Relaxed structures from a DFT study of an O vacancy holding one H in amorphous InGaZnO4 (cooled at 3 K/ps)

They can include metastable forms and reference structures, such as a clean host or a free molecule. Learned potentials proposed many of the starting structures, and made any amorphous part.

A periodic cell (Ga24HIn24O95Zn24, charge -1), relaxed in r2SCAN:
168
Lattice="12.8775 0 0 0 12.8775 0 0 0 12.8775" pbc="T T T"
O 5.28 4.373 0.307
O 5.482 1.484 0.403
O 9.971 1.198 0.574
O 11.123 7.258 0.647
O 8.45 8.931 0.57
O 1.331 10.018 0.607
O 10.803 10.808 0.568
Zn 11.693 0.576 0.926
In 3.26 4.709 0.988
Zn 9.199 12.223 1.005
O 5.952 8.486 1.072
Ga 7.653 7.273 1.199
Zn 10.319 8.968 1.203
O 9.707 4.543 1.277
In 3.443 11.19 1.261
In 2.229 8.17 1.369
Zn 12.56 10.715 1.357
O 5.625 11.6 1.403
O 0.575 1.307 1.526
O 3.605 6.63 1.594
Ga 6.091 0.487 1.801
In 8.798 2.565 1.761
O 1.41 4.229 1.839
In 7.058 10.167 1.799
Ga 10.508 6.067 1.896
Zn 6.065 4.659 2.114
O 7.852 0.672 2.237
H 0.838 11.323 2.372
O 6.681 6.413 2.547
O 9.207 7.317 2.491
O 8.765 11.04 2.546
O 0.723 7.521 2.576
O 3.575 9.232 2.615
Ga 0.901 2.7 2.706
O 7.109 3.28 2.786
O 11.598 9.53 2.808
O 11.39 12.716 2.835
Zn 0.627 5.636 2.938
In 5.001 7.691 2.857
O 4.234 4.25 3.036
Zn 0.508 12.721 2.988
O 11.585 5.499 3.243
O 5.155 1.027 3.3
Ga 4.199 2.517 3.583
O 2.39 2.093 3.692
O 9.773 2.69 3.739
Ga 0.039 8.688 3.772
O 6.684 9.031 3.784
In 10.501 11.003 3.785
Zn 8.069 12.57 3.862
O 12.426 2.799 3.954
In 2.988 10.88 4.064
Zn 10.973 1.197 4.181
Ga 10.878 4.173 4.316
In 8.485 7.911 4.301
Zn 3.504 5.316 4.604
O 1.632 5.59 4.607
O 1.207 9.868 4.623
O 6.485 11.765 4.585
In 7.86 3.376 4.671
O 0.825 0.11 4.831
O 4.667 6.943 4.82
O 9.205 4.981 4.882
O 9.651 12.581 4.917
O 9.488 9.585 5.022
Ga 6.137 10.115 5.232
Ga 2.298 1.171 5.333
O 12.519 7.922 5.433
In 5.615 0.541 5.463
O 4.38 2.299 5.475
O 3.502 12.631 5.511
O 4.305 10.009 5.63
O 7.546 1.554 5.67
O 6.307 4.54 5.658
Ga 0.989 6.718 5.838
Zn 12.761 2.736 5.989
O 11.664 4.291 6.017
Ga 6.008 6.332 5.989
O 7.729 7.109 6.042
O 11.825 10.71 6.197
O 11.321 1.3 6.256
Zn 3.893 8.237 6.373
Ga 0.562 9.472 6.411
Ga 5.01 3.59 6.617
O 3.748 4.889 6.575
Ga 10.043 10.282 6.643
In 12.698 12.627 6.622
In 9.277 0.836 6.723
Zn 8.861 5.473 6.654
O 2.026 8.05 6.692
O 1.437 1.958 6.762
O 6.933 9.899 6.898
O 1.466 11.062 7.194
O 0.656 5.824 7.44
O 5.366 7.364 7.389
In 3.503 11.693 7.411
O 5.645 12.628 7.475
Ga 11.821 5.135 7.628
O 9.48 11.801 7.576
Zn 7.775 8.324 7.691
O 10.247 6.035 7.929
O 9.631 9.008 7.88
O 5.738 2.755 8.044
Zn 2.48 5.05 7.978
O 9.045 2.485 8.127
O 7.679 5.01 8.176
Ga 6.255 10.997 8.216
O 0.04 8.91 8.297
O 0.181 0.221 8.71
O 3.252 0.436 8.744
Zn 1.253 7.413 8.698
O 4.551 10.418 8.748
Zn 1.745 1.642 8.796
Ga 7.384 3.291 8.808
O 11.954 3.772 8.884
In 0.574 10.963 9.096
In 5.241 1.032 9.242
O 3.069 6.606 9.155
Ga 10.251 3.229 9.31
O 2.318 3.612 9.267
In 5.246 6.746 9.332
Ga 8.964 6.097 9.358
O 7.52 7.383 9.438
In 11.039 8.826 9.41
Ga 9.304 11.414 9.409
O 7.433 11.556 9.455
O 11.483 10.985 9.607
O 9.876 0.076 10.213
O 7.054 2.068 10.224
O 9.175 4.483 10.234
O 5.292 4.809 10.229
O 0.523 6.228 10.185
In 11.875 0.742 10.412
O 1.969 10.346 10.422
Ga 3.704 3.857 10.515
O 10.107 7.218 10.507
In 0.502 4.086 10.632
O 9.477 9.968 10.628
Zn 3.868 10.846 10.565
O 0.752 1.982 10.879
O 4.35 2.201 10.948
O 10.575 2.403 10.931
O 5.081 12.418 10.879
Zn 2.6 6.546 11.062
In 8.276 8.386 11.299
O 12.307 8.998 11.291
O 6.482 9.513 11.267
Zn 6.796 11.411 11.328
O 4.697 7.221 11.378
In 8.704 1.212 11.505
Zn 11.156 10.795 11.584
In 12.098 6.873 11.733
O 2.598 4.65 11.811
Ga 1.213 9.374 11.767
O 11.927 4.785 12.005
Zn 5.917 5.735 11.975
Ga 4.33 0.72 12.099
Zn 6.229 2.897 12.1
O 12.465 12.586 12.148
In 9.945 4.138 12.156
O 1.617 7.624 12.292
Ga 5.172 8.765 12.281
O 7.625 6.538 12.376
O 3.824 9.975 12.386
O 7.914 12.404 12.444
Zn 1.213 0.852 12.465
O 8.124 2.973 12.599
O 2.869 12.865 12.847

A periodic cell (Ga24HIn24O95Zn24, charge -1), relaxed in HSE06:
168
Lattice="12.8775 0 0 0 12.8775 0 0 0 12.8775" pbc="T T T"
O 5.268 4.379 0.308
O 5.484 1.475 0.409
O 9.967 1.209 0.572
O 11.108 7.235 0.644
O 8.444 8.924 0.581
O 1.325 10.008 0.606
O 10.796 10.798 0.559
Zn 11.692 0.599 0.929
In 3.255 4.713 0.997
Zn 9.182 12.238 0.994
O 5.943 8.498 1.069
Ga 7.64 7.279 1.196
Zn 10.323 8.956 1.188
O 9.708 4.529 1.252
Zn 12.556 10.713 1.345
In 3.444 11.207 1.268
In 2.221 8.169 1.375
O 5.633 11.6 1.423
O 0.578 1.32 1.535
O 3.587 6.623 1.6
Ga 6.09 0.485 1.808
In 8.797 2.566 1.754
In 7.05 10.161 1.792
O 1.422 4.232 1.863
Ga 10.486 6.051 1.896
Zn 6.051 4.649 2.121
O 7.848 0.684 2.238
H 0.842 11.323 2.363
O 6.652 6.416 2.516
O 9.186 7.292 2.508
O 8.742 11.05 2.533
O 0.715 7.538 2.581
O 3.572 9.197 2.617
Ga 0.909 2.703 2.716
O 7.133 3.298 2.786
In 4.992 7.681 2.843
O 11.593 9.54 2.812
O 11.388 12.712 2.822
Zn 0.615 5.651 2.949
O 4.227 4.231 3.041
Zn 0.506 12.725 2.991
O 11.569 5.476 3.23
O 5.165 1.033 3.306
Ga 4.193 2.506 3.6
O 2.389 2.085 3.714
O 9.781 2.68 3.72
In 10.476 11.013 3.739
Ga 0.041 8.71 3.775
O 6.7 9.044 3.778
Zn 8.064 12.584 3.866
O 12.433 2.791 3.957
In 3.002 10.857 4.042
Zn 10.977 1.191 4.175
Ga 10.881 4.157 4.319
In 8.494 7.961 4.297
Zn 3.499 5.315 4.609
O 1.632 5.623 4.61
O 1.213 9.883 4.625
O 6.496 11.777 4.616
In 7.867 3.36 4.666
O 0.807 0.101 4.841
O 4.685 6.934 4.808
O 9.213 4.925 4.912
O 9.659 12.569 4.909
O 9.52 9.604 5.017
Ga 6.135 10.12 5.223
Ga 2.28 1.144 5.336
O 12.53 7.944 5.433
In 5.614 0.542 5.471
O 4.413 2.299 5.478
O 3.501 12.631 5.526
O 4.312 9.992 5.587
O 7.562 1.548 5.666
O 6.328 4.545 5.673
Ga 0.989 6.739 5.845
Zn 12.756 2.72 5.985
O 11.685 4.293 6.013
Ga 6.026 6.338 5.973
O 7.743 7.119 6.017
O 11.319 1.284 6.255
O 11.856 10.718 6.25
Zn 3.901 8.234 6.357
Ga 0.579 9.484 6.416
Ga 5.026 3.596 6.615
O 3.74 4.863 6.571
Ga 10.073 10.3 6.64
In 12.702 12.632 6.64
In 9.287 0.828 6.709
Zn 8.867 5.483 6.658
O 2.03 8.063 6.687
O 1.425 1.925 6.768
O 6.903 9.891 6.901
O 1.478 11.068 7.22
O 0.654 5.838 7.442
O 5.362 7.332 7.386
In 3.487 11.738 7.432
O 5.638 12.647 7.482
Ga 11.825 5.136 7.62
O 9.49 11.812 7.576
Zn 7.794 8.334 7.686
O 10.257 6.037 7.93
O 9.644 9.024 7.865
O 5.751 2.758 8.041
Zn 2.485 5.054 7.983
O 9.067 2.459 8.129
O 7.714 4.984 8.192
Ga 6.238 11.009 8.204
O 0.04 8.903 8.305
O 0.164 0.2 8.726
Zn 1.242 7.407 8.708
O 4.531 10.453 8.738
O 3.259 0.468 8.756
Zn 1.731 1.644 8.816
Ga 7.406 3.262 8.787
O 11.957 3.782 8.879
In 0.559 10.942 9.095
In 5.243 1.052 9.243
O 3.06 6.613 9.158
Ga 10.261 3.231 9.304
O 2.316 3.626 9.284
In 5.226 6.75 9.329
Ga 8.97 6.085 9.36
O 7.533 7.376 9.427
In 11.033 8.821 9.402
Ga 9.302 11.406 9.403
O 7.434 11.544 9.432
O 11.479 10.957 9.609
O 7.07 2.053 10.203
O 9.216 4.485 10.244
O 5.267 4.835 10.232
O 0.524 6.221 10.212
O 9.893 0.026 10.266
In 11.877 0.728 10.427
O 1.94 10.358 10.438
Ga 3.701 3.863 10.529
O 10.113 7.22 10.497
In 0.498 4.085 10.628
O 9.462 9.946 10.609
Zn 3.842 10.868 10.566
O 0.745 1.987 10.868
O 10.574 2.378 10.908
O 5.078 12.436 10.864
O 4.373 2.217 10.956
Zn 2.586 6.535 11.067
In 8.261 8.38 11.293
O 12.297 8.97 11.293
O 6.494 9.52 11.277
Zn 6.791 11.422 11.303
O 4.705 7.252 11.361
In 8.7 1.203 11.494
Zn 11.117 10.778 11.574
In 12.052 6.856 11.716
O 2.602 4.647 11.828
Ga 1.194 9.365 11.773
O 11.924 4.771 11.991
Zn 5.891 5.754 11.98
Ga 4.341 0.727 12.095
Zn 6.228 2.896 12.12
In 9.964 4.092 12.152
O 12.468 12.604 12.163
O 1.65 7.641 12.295
Ga 5.171 8.787 12.278
O 7.604 6.561 12.37
O 3.846 10.015 12.391
O 7.902 12.413 12.433
Zn 1.216 0.853 12.471
O 8.129 2.956 12.586
O 2.882 0.004 12.845

A periodic cell (Ga24HIn24O95Zn24, charge +1), relaxed in r2SCAN:
168
Lattice="12.8775 0 0 0 12.8775 0 0 0 12.8775" pbc="T T T"
O 5.489 1.533 0.327
O 5.302 4.408 0.324
O 10.652 10.779 0.518
O 8.384 8.923 0.607
O 10.034 1.137 0.662
O 11.092 7.231 0.657
O 1.229 10.171 0.765
Zn 11.796 0.604 0.966
In 3.285 4.756 1.004
Zn 9.26 12.181 1.011
O 5.882 8.498 1.098
Ga 7.625 7.261 1.223
Zn 10.268 8.927 1.177
In 3.349 11.2 1.214
Ga 6.406 0.328 1.312
O 9.679 4.539 1.291
In 2.182 8.219 1.425
Zn 12.393 10.769 1.377
O 0.719 1.231 1.531
O 5.547 11.56 1.455
O 3.549 6.68 1.687
In 8.831 2.571 1.809
O 1.458 4.19 1.854
Ga 10.496 6.05 1.923
In 7.03 10.141 1.853
Zn 6.104 4.675 2.134
O 7.885 0.708 2.275
O 9.194 7.301 2.515
O 6.651 6.444 2.583
O 0.708 7.474 2.597
O 3.531 9.389 2.62
O 8.741 11.054 2.581
Ga 0.997 2.646 2.705
O 11.905 12.305 2.684
O 7.079 3.248 2.829
O 11.554 9.458 2.772
Zn 0.641 5.583 2.938
In 4.965 7.741 2.886
Zn 1.013 12.607 2.925
H 4.485 0.249 3.049
O 5.149 0.956 3.049
O 4.258 4.253 3.03
O 11.599 5.45 3.237
Ga 4.295 2.521 3.546
O 2.497 2.031 3.697
O 9.845 2.655 3.751
Ga 12.83 8.602 3.778
O 6.644 9.06 3.82
In 10.541 10.959 3.784
O 12.505 2.694 3.937
Zn 8.084 12.59 3.882
Zn 11.181 1.171 4.123
In 2.863 10.84 4.174
Ga 10.883 4.158 4.334
In 8.473 7.947 4.307
Zn 3.496 5.306 4.599
O 1.619 5.547 4.624
O 1.093 9.837 4.607
O 6.498 11.802 4.642
In 7.885 3.375 4.686
O 9.834 12.683 4.725
O 0.892 0.047 4.832
O 4.634 6.956 4.824
O 9.226 4.957 4.902
O 9.457 9.63 5.04
Ga 2.324 1.141 5.349
Ga 6.109 10.144 5.274
O 4.615 2.293 5.381
O 12.467 7.868 5.453
O 3.575 12.638 5.506
In 5.722 0.538 5.637
O 7.646 1.508 5.636
O 4.261 10.009 5.633
O 6.35 4.577 5.667
Ga 0.965 6.682 5.843
Zn 12.831 2.745 6.005
O 11.718 4.277 6.001
Ga 6.009 6.362 5.969
O 7.729 7.129 6.041
O 11.812 10.692 6.211
O 11.414 1.294 6.262
Zn 3.865 8.221 6.4
Ga 0.511 9.428 6.426
Ga 5.068 3.605 6.605
O 3.736 4.821 6.557
In 12.738 12.592 6.628
In 9.39 0.861 6.661
Zn 8.85 5.492 6.657
O 1.991 8.046 6.665
Ga 10.041 10.277 6.671
O 1.499 1.955 6.769
O 6.878 9.901 6.945
O 1.459 11.034 7.198
O 5.348 7.356 7.385
In 3.486 11.691 7.442
O 0.65 5.819 7.467
O 9.455 11.838 7.548
Ga 11.812 5.128 7.622
O 5.635 12.601 7.564
Zn 7.746 8.319 7.706
O 10.244 6.03 7.934
O 9.588 9.018 7.896
O 5.802 2.701 7.993
Zn 2.486 5.041 7.972
O 9.076 2.433 8.148
O 7.698 4.985 8.185
O 0.022 8.888 8.316
Ga 6.229 10.966 8.304
O 0.15 0.2 8.734
O 3.234 0.448 8.739
Zn 1.24 7.4 8.712
Zn 1.723 1.644 8.845
Ga 7.42 3.262 8.807
O 4.509 10.406 8.793
O 11.957 3.783 8.897
In 0.52 10.936 9.103
O 3.053 6.607 9.162
In 5.214 1.061 9.257
Ga 10.263 3.231 9.316
O 2.281 3.641 9.293
In 5.217 6.758 9.339
Ga 8.949 6.074 9.367
In 11.003 8.787 9.421
Ga 9.309 11.381 9.39
O 7.493 7.365 9.451
O 11.396 10.943 9.512
O 7.44 11.569 9.501
O 9.166 4.457 10.248
O 5.282 4.821 10.237
O 7.053 2.079 10.255
O 0.544 6.27 10.252
In 11.862 0.721 10.45
Ga 3.673 3.914 10.528
O 10.093 7.188 10.52
O 1.877 10.482 10.526
O 9.879 12.738 10.52
In 0.5 4.108 10.64
O 9.423 9.916 10.617
Zn 3.798 10.885 10.588
O 0.74 1.982 10.87
O 4.289 2.231 10.902
O 10.537 2.344 10.916
O 5.056 12.432 10.883
Zn 2.552 6.623 11.093
In 8.223 8.371 11.312
O 12.259 9.05 11.338
O 6.447 9.549 11.313
Zn 6.772 11.44 11.349
O 4.664 7.249 11.389
In 8.691 1.206 11.543
Zn 11.047 10.831 11.54
In 12.062 6.89 11.746
O 2.598 4.715 11.841
Ga 1.13 9.496 11.87
O 11.909 4.78 11.999
Zn 5.889 5.772 11.973
Ga 4.298 0.779 12.059
Zn 6.251 2.966 12.07
In 9.939 4.136 12.168
O 12.488 12.554 12.169
O 1.61 7.756 12.343
Ga 5.121 8.791 12.302
Zn 1.229 0.84 12.414
O 7.605 6.54 12.395
O 3.733 9.968 12.401
O 8.149 2.932 12.643
O 7.659 12.527 12.669
O 2.884 0.004 12.844

A periodic cell (Ga24HIn24O95Zn24, charge +1), relaxed in HSE06:
168
Lattice="12.8775 0 0 0 12.8775 0 0 0 12.8775" pbc="T T T"
O 5.501 1.521 0.308
O 5.294 4.411 0.323
O 10.649 10.764 0.513
O 8.38 8.917 0.618
O 10.035 1.136 0.671
O 11.081 7.208 0.653
O 1.236 10.168 0.764
Zn 11.798 0.604 0.975
In 3.284 4.758 1.016
Zn 9.254 12.18 0.987
O 5.874 8.506 1.091
Ga 7.615 7.265 1.218
Zn 10.269 8.908 1.17
In 3.36 11.195 1.202
Ga 6.402 0.323 1.306
O 9.688 4.521 1.272
In 2.176 8.211 1.431
Zn 12.391 10.752 1.366
O 0.722 1.244 1.55
O 5.557 11.554 1.454
O 3.536 6.672 1.701
In 8.836 2.566 1.804
In 7.026 10.135 1.839
O 1.469 4.194 1.881
Ga 10.48 6.034 1.921
Zn 6.093 4.665 2.139
O 7.867 0.721 2.271
O 9.177 7.278 2.529
O 6.628 6.448 2.554
O 0.7 7.494 2.602
O 3.534 9.372 2.596
O 8.721 11.067 2.565
Ga 0.998 2.652 2.722
O 11.911 12.284 2.664
O 7.116 3.271 2.828
O 11.548 9.459 2.78
In 4.961 7.736 2.869
Zn 1 12.616 2.943
H 4.442 0.253 3.023
O 5.104 0.955 3.003
O 4.254 4.233 3.032
Zn 0.63 5.598 2.951
O 11.584 5.432 3.228
Ga 4.28 2.507 3.556
O 2.486 2.036 3.737
O 9.852 2.649 3.738
In 10.515 10.971 3.733
Ga 12.835 8.624 3.787
O 6.662 9.074 3.808
O 12.506 2.69 3.948
Zn 8.079 12.608 3.877
Zn 11.173 1.176 4.145
In 2.883 10.82 4.15
Ga 10.885 4.148 4.34
In 8.484 7.989 4.301
Zn 3.495 5.307 4.602
O 1.624 5.587 4.628
O 1.106 9.849 4.611
In 7.89 3.36 4.685
O 6.501 11.82 4.662
O 9.837 12.669 4.72
O 4.651 6.954 4.81
O 0.858 0.049 4.85
O 9.232 4.907 4.934
O 9.488 9.646 5.029
Ga 6.109 10.153 5.258
Ga 2.294 1.117 5.362
O 4.684 2.297 5.363
O 12.479 7.89 5.456
O 3.57 12.648 5.537
O 7.662 1.503 5.642
O 4.27 9.995 5.582
In 5.727 0.537 5.663
O 6.374 4.588 5.682
Ga 0.968 6.704 5.855
Zn 12.816 2.729 6.01
O 11.731 4.279 6.001
Ga 6.024 6.373 5.952
O 7.74 7.143 6.016
O 11.4 1.277 6.275
O 11.841 10.697 6.263
Zn 3.873 8.225 6.385
Ga 0.527 9.441 6.434
O 3.729 4.786 6.549
Ga 5.089 3.61 6.597
In 9.389 0.85 6.668
Zn 8.848 5.502 6.663
O 1.997 8.061 6.668
Ga 10.067 10.288 6.664
In 12.733 12.593 6.653
O 1.48 1.931 6.784
O 6.851 9.898 6.939
O 1.464 11.044 7.226
O 5.341 7.327 7.382
O 0.648 5.829 7.468
In 3.465 11.733 7.465
O 9.466 11.839 7.549
Ga 11.813 5.129 7.617
O 5.632 12.622 7.579
Zn 7.763 8.331 7.699
O 10.249 6.03 7.935
O 9.603 9.029 7.878
O 5.809 2.702 7.988
Zn 2.492 5.042 7.975
O 9.088 2.417 8.156
O 7.724 4.964 8.204
O 0.022 8.885 8.328
Ga 6.217 10.977 8.291
Zn 1.23 7.393 8.724
O 0.131 0.182 8.753
O 3.237 0.476 8.752
Ga 7.433 3.24 8.793
O 4.492 10.435 8.774
Zn 1.707 1.646 8.867
O 11.954 3.792 8.896
In 0.506 10.921 9.107
O 3.048 6.607 9.165
In 5.208 1.083 9.261
Ga 10.268 3.231 9.318
O 2.275 3.657 9.313
In 5.202 6.753 9.333
Ga 8.957 6.065 9.37
O 7.507 7.361 9.439
In 10.998 8.786 9.408
Ga 9.309 11.375 9.389
O 11.393 10.924 9.527
O 7.443 11.548 9.482
O 7.06 2.074 10.245
O 5.263 4.838 10.238
O 9.202 4.462 10.262
O 0.543 6.266 10.28
In 11.863 0.709 10.468
Ga 3.668 3.919 10.544
O 10.105 7.193 10.507
O 1.854 10.491 10.533
O 9.878 12.728 10.523
In 0.494 4.108 10.636
O 9.414 9.896 10.602
Zn 3.78 10.899 10.577
O 0.731 1.988 10.869
O 4.292 2.239 10.903
O 10.537 2.325 10.904
O 5.051 12.447 10.867
Zn 2.547 6.612 11.1
In 8.209 8.368 11.303
O 12.261 9.026 11.346
O 6.462 9.555 11.324
Zn 6.763 11.45 11.327
O 4.678 7.271 11.368
In 8.688 1.197 11.533
Zn 11.03 10.796 11.535
In 12.017 6.874 11.726
O 2.609 4.715 11.863
Ga 1.126 9.489 11.874
O 11.907 4.768 11.986
Zn 5.87 5.785 11.977
Ga 4.301 0.783 12.051
Zn 6.261 2.964 12.08
In 9.96 4.095 12.167
O 12.492 12.571 12.182
O 1.66 7.781 12.346
Ga 5.125 8.804 12.293
Zn 1.232 0.845 12.428
O 7.59 6.563 12.387
O 3.76 10 12.386
O 8.164 2.914 12.633
O 7.66 12.53 12.655
O 2.896 0.013 12.851

A periodic cell (Ga24HIn24O95Zn24, charge +1), relaxed in r2SCAN:
168
Lattice="12.8775 0 0 0 12.8775 0 0 0 12.8775" pbc="T T T"
O 5.325 4.392 0.361
O 0.973 10.592 0.356
O 5.498 1.515 0.461
O 10.629 10.749 0.457
O 8.363 8.939 0.568
O 10.079 1.125 0.688
O 11.088 7.221 0.652
Zn 11.831 0.613 1.005
In 3.318 4.708 1.047
Zn 9.216 12.184 0.995
O 5.885 8.546 1.125
Ga 7.611 7.288 1.218
Zn 10.232 8.906 1.167
O 9.705 4.504 1.278
In 3.435 11.316 1.313
In 2.353 8.167 1.42
Zn 12.265 10.741 1.46
O 5.563 11.629 1.536
O 0.734 1.28 1.561
O 3.656 6.629 1.728
Ga 6.125 0.517 1.843
In 8.855 2.524 1.807
In 7.061 10.211 1.828
O 1.456 4.219 1.861
Ga 10.481 6.031 1.907
Zn 6.117 4.675 2.178
O 7.883 0.653 2.26
O 9.203 7.319 2.484
O 0.764 7.534 2.514
O 6.683 6.451 2.595
O 3.528 9.391 2.636
O 8.812 11.024 2.584
Ga 0.981 2.692 2.744
O 11.936 12.287 2.708
O 7.149 3.264 2.804
O 11.561 9.432 2.782
Zn 0.641 5.638 2.916
In 5.03 7.763 2.94
Zn 1.052 12.628 2.939
O 4.276 4.236 3.08
O 11.605 5.472 3.227
O 5.186 1.01 3.358
Ga 4.25 2.511 3.638
O 2.445 2.072 3.735
O 9.853 2.641 3.766
Ga 0.005 8.597 3.756
O 6.676 9.056 3.803
In 10.575 10.936 3.845
Zn 8.142 12.559 3.882
O 12.48 2.732 3.96
Zn 11.195 1.176 4.154
In 2.884 10.859 4.214
Ga 10.905 4.155 4.322
In 8.466 7.9 4.297
Zn 3.507 5.314 4.611
O 1.633 5.585 4.596
O 1.1 9.859 4.593
In 7.898 3.356 4.689
O 6.577 11.764 4.653
O 9.865 12.678 4.742
O 0.885 0.099 4.833
O 4.66 6.943 4.846
O 9.237 4.958 4.883
O 9.454 9.589 5.033
Ga 6.147 10.123 5.268
Ga 2.351 1.174 5.393
O 12.5 7.859 5.419
In 5.658 0.52 5.503
O 4.377 2.251 5.54
O 3.511 12.573 5.526
O 7.613 1.504 5.645
O 4.302 9.971 5.59
O 6.309 4.506 5.659
Ga 0.991 6.679 5.858
Zn 12.809 2.739 6.045
O 11.727 4.294 6.004
Ga 5.998 6.296 6.01
O 7.715 7.086 6.034
O 11.803 10.687 6.18
O 11.403 1.29 6.295
Zn 3.895 8.217 6.401
Ga 0.519 9.424 6.404
O 3.764 4.88 6.591
Zn 8.894 5.494 6.644
In 12.75 12.6 6.629
In 9.364 0.845 6.656
Ga 5.023 3.574 6.651
O 2.014 8.054 6.653
Ga 10.033 10.24 6.663
O 1.455 1.916 6.822
O 6.885 9.886 6.952
O 1.454 11.033 7.184
O 5.369 7.348 7.408
O 0.669 5.824 7.485
In 3.475 11.727 7.487
O 9.461 11.809 7.53
O 5.606 12.621 7.505
Ga 11.826 5.131 7.626
Zn 7.708 8.283 7.699
O 9.577 8.945 7.841
O 10.263 6.035 7.947
Zn 2.522 5.073 8.014
O 9.097 2.414 8.139
O 5.784 2.739 8.061
O 7.73 4.962 8.16
O 0.01 8.857 8.27
Ga 6.223 11 8.261
Zn 1.254 7.418 8.723
O 0.165 0.161 8.763
O 3.251 0.464 8.804
Ga 7.446 3.243 8.811
O 4.514 10.43 8.8
Zn 1.736 1.649 8.868
O 11.98 3.783 8.899
In 0.507 10.901 9.074
O 3.047 6.652 9.191
In 5.258 1.046 9.272
Ga 10.292 3.194 9.309
O 2.336 3.652 9.317
Ga 8.929 6.03 9.361
In 5.203 6.799 9.377
In 10.976 8.725 9.358
Ga 9.286 11.386 9.361
O 7.471 7.332 9.452
O 11.397 10.859 9.512
O 7.427 11.618 9.46
O 7.094 2.027 10.235
O 9.175 4.41 10.238
O 5.283 4.863 10.258
O 0.58 6.285 10.309
O 1.909 10.351 10.432
In 11.917 0.694 10.489
O 10.055 7.153 10.508
O 9.356 9.87 10.526
O 9.961 12.685 10.503
Ga 3.72 3.896 10.567
In 0.533 4.123 10.633
Zn 3.802 10.882 10.619
O 0.774 2.014 10.866
O 10.557 2.294 10.904
O 5.069 12.413 10.908
O 4.399 2.244 10.985
Zn 2.562 6.606 11.134
In 8.166 8.353 11.29
O 12.218 8.936 11.263
O 6.38 9.527 11.27
Zn 6.795 11.404 11.33
O 4.622 7.262 11.445
In 8.69 1.132 11.511
Zn 10.913 10.743 11.485
In 11.946 6.823 11.704
Ga 1.074 9.398 11.741
O 2.629 4.704 11.875
O 11.898 4.732 11.974
Zn 5.863 5.766 11.999
Ga 4.39 0.756 12.12
Zn 6.271 2.918 12.165
In 9.943 4.049 12.163
O 12.647 12.616 12.226
Ga 5.09 8.818 12.34
O 7.573 6.549 12.401
O 1.666 7.808 12.409
Zn 1.314 1.03 12.473
O 3.703 10.006 12.506
O 7.82 12.404 12.533
O 8.172 2.872 12.634
H 0.692 11.452 12.739
O 2.912 0.052 12.864
